Relaxed structures from a DFT study of these cases:
- a regular Si-Si bond with added N near the interface of nitrided SiO2 on Si(001)
- a regular Si-Si bond near the interface of nitrided SiO2 on Si(001)

They can include metastable forms and reference structures, such as a clean host or a free molecule. Learned potentials proposed many of the starting structures, and made any amorphous part.

A periodic cell (H5N10O79Si169, net moment 1 μB), relaxed in HSE06:
263
Lattice="12.1738 0 0 0 12.1738 0 0.1774 0.0424 29.7856" pbc="T T T"
O 0.739 5.752 0.162
O 4.876 9.836 0.192
O 7.216 2.591 0.339
Si 10.702 11.733 0.349
Si 1.614 0.295 0.382
Si 8.763 3.048 0.578
Si 4.024 5.377 0.578
Si 10.77 7.882 0.623
Si 6.368 10.365 0.628
Si 5.781 1.913 0.681
O 1.29 3.4 0.667
Si 3.427 9.273 0.736
Si 8.498 6.99 0.754
Si 0.074 6.337 1.58
Si 9.794 1.262 1.753
Si 1.412 2.204 1.773
Si 10.943 9.883 1.823
Si 4.857 3.662 1.92
Si 8.615 4.96 1.91
Si 3.756 7.287 1.895
Si 7.351 8.642 1.917
Si 6.102 0.036 2.018
Si 2.421 10.933 1.971
Si 11.643 1.841 3.118
Si 10.564 5.439 3.106
Si 1.839 6.756 3.14
Si 8.027 0.615 3.228
Si 6.739 4.322 3.213
Si 3.083 2.968 3.267
Si 5.56 7.916 3.254
Si 9.166 9.287 3.255
Si 0.598 10.303 3.254
Si 4.237 11.641 3.308
Si 9.857 7.329 4.449
Si 0.037 0.025 4.539
Si 7.38 2.472 4.542
Si 11.059 3.648 4.535
Si 2.433 4.883 4.495
Si 6.15 6.105 4.611
Si 1.251 8.508 4.596
Si 4.897 9.76 4.574
Si 3.702 1.243 4.699
Si 8.577 11.028 4.669
Si 9.209 3.078 5.895
Si 0.667 4.275 5.921
Si 4.272 5.488 5.887
Si 8.031 6.722 5.871
Si 11.598 7.921 5.922
Si 3.087 9.135 5.931
Si 6.72 10.381 5.944
Si 1.837 0.622 5.958
Si 5.577 1.857 5.953
Si 10.43 11.613 5.964
Si 6.141 0.023 7.312
Si 9.806 1.268 7.289
Si 1.264 2.467 7.299
Si 4.916 3.686 7.275
Si 8.601 4.906 7.261
Si 0.043 6.101 7.273
Si 3.693 7.303 7.277
Si 7.378 8.535 7.251
Si 11.02 9.755 7.287
Si 2.475 10.96 7.285
Si 7.986 0.627 8.637
Si 3.098 3.066 8.647
Si 6.751 4.306 8.614
Si 10.408 5.51 8.642
Si 1.865 6.706 8.637
Si 5.543 7.917 8.608
Si 9.183 9.155 8.633
Si 4.299 11.582 8.642
Si 11.618 1.869 8.658
Si 0.672 10.346 8.65
Si 0.062 0.015 9.978
Si 3.684 1.23 9.996
Si 7.367 2.466 9.958
Si 11.027 3.703 10.003
Si 2.493 4.899 10.01
Si 6.142 6.117 9.998
Si 9.786 7.333 10.001
Si 1.269 8.521 10.012
Si 4.916 9.738 9.977
Si 8.583 10.973 9.998
Si 5.536 1.847 11.298
Si 9.189 3.093 11.317
Si 6.739 10.356 11.331
Si 10.427 11.574 11.335
Si 1.865 0.61 11.368
Si 0.679 4.278 11.376
Si 4.31 5.548 11.374
Si 7.964 6.713 11.363
Si 11.607 7.94 11.365
Si 3.101 9.119 11.363
Si 9.843 1.267 12.622
Si 4.952 3.681 12.638
Si 6.107 0.018 12.654
Si 1.28 2.437 12.733
Si 8.576 4.881 12.718
Si 12.234 6.115 12.71
Si 7.33 8.536 12.71
Si 11.004 9.766 12.734
Si 2.45 10.929 12.71
Si 3.714 7.357 12.809
Si 7.995 0.68 13.892
Si 3.179 3.044 14.004
Si 9.155 9.145 14.047
Si 4.277 11.554 14.026
Si 11.609 1.819 14.087
Si 6.722 4.289 14.052
Si 10.424 5.469 14.056
Si 1.837 6.723 14.125
Si 0.652 10.31 14.135
Si 5.566 7.985 14.179
Si 7.334 2.421 15.308
Si 2.532 4.834 15.349
Si 8.5 11.057 15.258
Si 3.747 1.216 15.368
Si 11.043 3.674 15.444
Si 9.787 7.289 15.362
Si 6.156 6.061 15.478
Si 4.959 9.881 15.539
Si 12.226 12.152 15.461
Si 1.194 8.502 15.58
Si 5.749 1.275 16.602
Si 1.843 0.89 16.715
Si 9.224 2.801 16.67
Si 0.875 3.869 16.682
Si 4.17 5.82 16.716
Si 7.926 6.973 16.715
Si 6.62 11.213 16.68
Si 10.201 11.868 16.682
N 9.811 1.285 16.804
Si 3.193 8.889 16.798
Si 11.394 8.047 16.869
H 10.837 9.424 16.879
O 3.712 7.357 17.012
O 7.252 8.488 17.009
O 1.34 2.379 17.211
H 5.57 1.828 17.971
O 0.746 4.862 17.959
O 2.285 12.138 17.994
O 8.8 3.474 18.128
O 4.229 5.167 18.212
N 9.961 11.138 18.247
N 7.191 10.814 18.336
N 3.027 9.493 18.438
O 0.424 10.394 18.419
Si 7.053 9.104 18.513
Si 1.954 10.78 18.822
Si 8.403 6.656 19.009
O 5.579 8.748 19.035
Si 8.503 11.674 19.061
O 8.255 1.12 19.234
Si 11.186 7.433 19.246
Si 11.206 10.49 19.245
O 8.127 8.251 19.401
Si 8.339 2.724 19.502
Si 0.846 5.199 19.532
O 7.161 5.784 19.542
Si 4.081 8.742 19.607
Si 3.81 5.594 19.727
N 9.949 6.183 19.656
O 0.428 6.762 19.708
O 3.715 7.196 19.927
O 6.861 3.235 19.98
O 2.347 4.976 20.076
N 10.97 8.957 20.093
O 11.882 4.319 20.272
O 1.985 11.041 20.413
O 11.332 11.658 20.381
Si 6.537 4.715 20.57
O 8.741 11.189 20.597
Si 10.366 4.778 20.685
O 4.942 4.938 20.681
N 9.384 3.296 20.78
O 4.04 9.608 20.98
Si 10.077 11.664 21.408
Si 2.916 10.569 21.646
Si 10.718 8.989 21.82
O 7.325 5.008 21.957
O 9.858 0.896 22.073
O 10.505 5.325 22.225
Si 9.313 2.387 22.291
O 9.414 8.167 22.289
O 3.477 11.924 22.316
O 10.447 10.481 22.417
O 12.019 8.472 22.633
O 2.145 9.704 22.759
O 7.854 2.213 23.018
O 5.839 0.499 23.088
O 10.375 3.003 23.325
Si 7.029 5.65 23.406
Si 10.983 4.479 23.524
O 5.433 5.532 23.48
Si 4.307 0.303 23.572
O 0.415 4.429 23.628
O 7.411 7.213 23.575
Si 0.938 9.118 23.635
Si 8.718 8.162 23.76
Si 6.984 1.224 23.98
O 2.885 5.255 24.024
O 3.844 1.75 24.168
O 8.367 9.648 24.33
O 7.912 0.073 24.582
O 7.769 4.777 24.553
O 1.416 7.932 24.62
O 0.37 10.297 24.571
Si 1.563 4.647 24.73
Si 4.362 5.431 24.651
H 9.63 7.532 24.708
O 4.166 11.382 24.756
O 10.349 5.033 24.898
O 10.277 11.434 25.094
O 6.18 1.961 25.22
Si 8.72 10.995 25.171
Si 4.623 2.452 25.436
O 4.65 4.072 25.483
O 4.527 6.778 25.527
O 1.883 3.307 25.565
Si 8.962 4.641 25.645
Si 11.652 10.917 25.75
O 1.085 5.661 25.868
O 5.354 9.382 25.923
Si 0.884 7.231 25.977
Si 4.354 10.647 26.164
O 9.051 3.152 26.273
O 11.489 7.432 26.254
Si 5.258 7.856 26.49
O 0.329 12.055 26.508
O 2.976 9.998 26.732
O 8.359 10.78 26.729
O 6.731 7.36 26.847
N 3.777 2.051 26.907
O 8.708 5.658 26.851
O 11.257 9.871 26.908
Si 2.292 2.936 27.088
O 1.684 7.783 27.252
O 9.208 8.195 27.278
Si 10.804 8.401 27.342
O 4.835 11.75 27.266
O 10.8 1.515 27.5
Si 8.147 7.004 27.51
Si 9.394 2.281 27.603
O 1.159 2.015 27.734
Si 2.859 8.735 27.748
Si 12.237 0.853 27.776
H 7.272 1.356 27.803
O 4.279 7.944 27.779
N 8.236 1.061 27.872
Si 4.206 0.855 28.061
O 2.335 4.236 28.077
Si 8.445 11.563 28.142
O 11.331 8.101 28.824
O 9.528 3.321 28.856
O 9.867 11.346 28.913
O 2.948 0.435 28.993
O 5.344 1.486 29.023
O 7.958 6.773 29.082
O 7.308 10.867 29.057
H 5.106 5.622 29.204
O 2.568 9.186 29.257
N 0.211 0.121 29.361
Si 2.084 4.69 29.63

A periodic cell (H5N10O79Si169, net moment 1 μB), relaxed in HSE06:
263
Lattice="12.1738 0 0 0 12.1738 0 0.1774 0.0424 29.7856" pbc="T T T"
O 0.739 5.753 0.152
O 4.878 9.833 0.191
O 7.219 2.59 0.35
Si 1.623 0.293 0.382
Si 10.71 11.729 0.351
Si 8.767 3.045 0.584
Si 4.025 5.372 0.575
Si 10.77 7.885 0.616
Si 6.372 10.36 0.621
Si 5.784 1.911 0.683
O 1.285 3.405 0.675
Si 3.427 9.273 0.73
Si 8.501 6.988 0.754
Si 0.073 6.334 1.569
Si 9.795 1.254 1.754
Si 1.414 2.2 1.77
Si 10.943 9.878 1.827
Si 4.855 3.656 1.92
Si 8.614 4.957 1.911
Si 3.755 7.283 1.887
Si 7.351 8.637 1.916
Si 6.103 0.028 2.014
Si 2.423 10.928 1.972
Si 11.646 1.829 3.115
Si 10.565 5.433 3.1
Si 1.838 6.746 3.131
Si 8.027 0.602 3.225
Si 6.738 4.312 3.21
Si 5.558 7.906 3.249
Si 3.083 2.956 3.265
Si 9.165 9.279 3.254
Si 0.6 10.293 3.253
Si 4.24 11.628 3.306
Si 9.854 7.317 4.444
Si 0.034 0.011 4.537
Si 7.375 2.458 4.537
Si 11.057 3.636 4.527
Si 2.428 4.871 4.487
Si 6.145 6.093 4.605
Si 1.25 8.494 4.59
Si 4.895 9.745 4.571
Si 3.697 1.227 4.696
Si 8.572 11.015 4.669
Si 5.571 1.837 5.948
Si 9.205 3.061 5.885
Si 0.663 4.258 5.911
Si 4.266 5.47 5.879
Si 8.026 6.706 5.863
Si 11.597 7.905 5.914
Si 3.086 9.115 5.927
Si 6.717 10.361 5.942
Si 1.833 0.599 5.957
Si 10.427 11.596 5.961
Si 8.594 4.887 7.249
Si 7.373 8.513 7.247
Si 9.797 1.251 7.281
Si 1.256 2.446 7.29
Si 4.903 3.665 7.265
Si 12.213 6.083 7.261
Si 3.689 7.28 7.27
Si 11.016 9.735 7.281
Si 2.466 10.933 7.286
Si 6.13 12.176 7.307
Si 7.977 0.603 8.629
Si 11.611 1.847 8.647
Si 3.085 3.045 8.641
Si 6.741 4.28 8.595
Si 10.402 5.49 8.625
Si 1.86 6.68 8.627
Si 5.538 7.89 8.603
Si 9.182 9.126 8.624
Si 4.29 11.559 8.64
Si 0.666 10.308 8.653
Si 7.352 2.444 9.942
Si 3.67 1.208 9.99
Si 11.018 3.686 9.984
Si 2.479 4.875 10.004
Si 6.135 6.082 9.986
Si 9.785 7.304 9.993
Si 1.256 8.474 10.017
Si 4.899 9.709 9.97
Si 8.574 10.943 9.982
Si 12.228 12.161 9.961
Si 5.522 1.832 11.293
Si 9.177 3.072 11.29
Si 7.962 6.669 11.343
Si 6.734 10.319 11.314
Si 10.425 11.531 11.314
Si 1.848 0.582 11.362
Si 0.656 4.261 11.371
Si 4.297 5.521 11.362
Si 11.601 7.873 11.382
Si 3.087 9.088 11.362
Si 9.835 1.238 12.568
Si 4.938 3.666 12.639
Si 6.087 12.158 12.621
Si 1.268 2.422 12.711
Si 8.57 4.844 12.711
Si 7.315 8.486 12.679
Si 11.007 9.721 12.713
Si 2.423 10.899 12.701
Si 12.195 6.047 12.767
Si 3.704 7.32 12.8
Si 7.996 0.647 13.84
Si 3.147 3.034 14.001
Si 6.717 4.277 14.047
Si 9.162 9.061 13.994
Si 4.264 11.52 14
Si 11.588 1.783 14.054
Si 10.38 5.347 14.133
Si 1.831 6.695 14.128
Si 0.633 10.278 14.144
Si 5.56 7.949 14.164
Si 8.512 10.99 15.145
Si 3.716 1.187 15.323
Si 7.316 2.386 15.257
Si 2.504 4.811 15.369
Si 9.777 7.232 15.367
Si 12.187 12.145 15.439
Si 10.947 3.497 15.542
Si 6.161 6.049 15.491
Si 4.98 9.858 15.505
Si 1.212 8.476 15.585
Si 5.721 1.252 16.53
Si 6.654 11.229 16.585
Si 10.166 11.773 16.647
Si 1.827 0.864 16.7
Si 0.833 3.822 16.696
Si 4.169 5.799 16.729
Si 7.913 7.006 16.742
Si 9.096 2.531 16.78
Si 11.405 8.01 16.844
Si 3.227 8.884 16.788
H 10.876 9.39 16.761
O 3.731 7.345 16.99
O 7.27 8.535 16.997
O 1.345 2.347 17.214
N 9.275 0.915 17.262
H 5.572 1.798 17.905
O 0.733 4.814 17.972
O 2.279 12.122 17.968
O 8.734 3.432 18.116
N 10.05 10.966 18.142
O 4.241 5.175 18.235
N 7.286 10.936 18.201
N 3.11 9.522 18.412
O 0.495 10.293 18.398
Si 7.149 9.246 18.485
Si 1.992 10.76 18.806
Si 8.637 11.956 18.788
Si 8.404 6.759 19.039
O 5.681 8.887 19.056
Si 11.192 7.451 19.238
Si 11.257 10.446 19.199
O 8.219 8.373 19.362
O 8.085 1.238 19.468
Si 0.843 5.212 19.534
Si 8.254 2.822 19.561
O 7.122 5.982 19.621
Si 4.174 8.811 19.594
Si 3.815 5.661 19.735
N 9.942 6.227 19.665
O 0.441 6.778 19.663
O 3.775 7.267 19.875
O 6.802 3.421 19.98
O 2.351 5.04 20.076
N 11.006 8.951 20.092
O 11.873 4.365 20.299
O 8.849 11.314 20.34
O 11.413 11.666 20.282
O 2.026 11.048 20.391
Si 6.515 4.872 20.617
Si 10.355 4.839 20.708
O 4.92 5.064 20.748
N 9.35 3.393 20.792
O 4.083 9.643 20.986
Si 10.104 11.73 21.254
Si 2.933 10.579 21.64
Si 10.692 9.041 21.794
O 9.933 0.957 21.965
O 7.338 5.101 21.991
O 10.514 5.379 22.25
Si 9.331 2.41 22.255
O 9.388 8.213 22.271
O 10.394 10.552 22.31
O 3.469 11.933 22.331
O 11.971 8.537 22.655
O 2.146 9.697 22.73
O 7.878 2.208 22.993
O 5.846 0.509 23.088
O 10.376 3.029 23.309
Si 10.987 4.498 23.528
O 5.45 5.57 23.524
Si 7.045 5.693 23.457
Si 4.315 0.311 23.573
O 0.42 4.441 23.631
Si 0.93 9.148 23.623
O 7.436 7.248 23.657
Si 8.746 8.202 23.763
Si 6.997 1.241 23.963
O 2.894 5.255 24.023
O 3.849 1.758 24.173
O 8.388 9.683 24.332
O 7.923 0.104 24.593
O 7.779 4.783 24.577
O 1.393 7.954 24.61
O 0.403 10.345 24.562
Si 1.569 4.654 24.73
Si 4.36 5.442 24.671
H 9.701 7.59 24.68
O 4.185 11.389 24.759
O 10.363 5.035 24.915
O 10.297 11.468 25.086
O 6.193 1.988 25.204
Si 8.741 11.029 25.165
Si 4.634 2.462 25.433
O 4.647 4.081 25.499
O 1.88 3.312 25.569
O 4.5 6.785 25.558
Si 8.977 4.644 25.66
Si 11.667 10.937 25.739
O 1.107 5.676 25.867
O 5.362 9.383 25.933
Si 0.884 7.245 25.97
Si 4.368 10.653 26.165
O 9.062 3.154 26.287
O 11.489 7.42 26.268
Si 5.255 7.859 26.505
O 0.342 12.06 26.522
O 2.986 10.014 26.735
O 8.382 10.798 26.725
N 3.784 2.052 26.906
O 8.722 5.661 26.868
O 6.725 7.349 26.858
O 11.259 9.871 26.877
Si 2.299 2.936 27.086
O 1.684 7.805 27.242
O 9.204 8.203 27.278
Si 10.802 8.41 27.333
O 4.852 11.754 27.27
O 10.809 1.517 27.517
Si 8.148 7.007 27.512
Si 9.402 2.283 27.614
O 1.171 2.018 27.747
Si 2.859 8.75 27.748
Si 12.247 0.857 27.785
H 7.28 1.358 27.811
O 4.281 7.961 27.798
N 8.245 1.065 27.892
Si 4.214 0.857 28.058
O 2.342 4.235 28.079
Si 8.457 11.564 28.143
O 11.325 8.129 28.823
O 9.536 3.324 28.868
O 9.877 11.34 28.917
O 2.96 0.431 28.996
O 5.349 1.49 29.024
O 7.958 6.778 29.087
O 7.319 10.859 29.054
H 5.109 5.614 29.202
O 2.56 9.198 29.258
N 0.22 0.12 29.369
Si 2.085 4.687 29.628
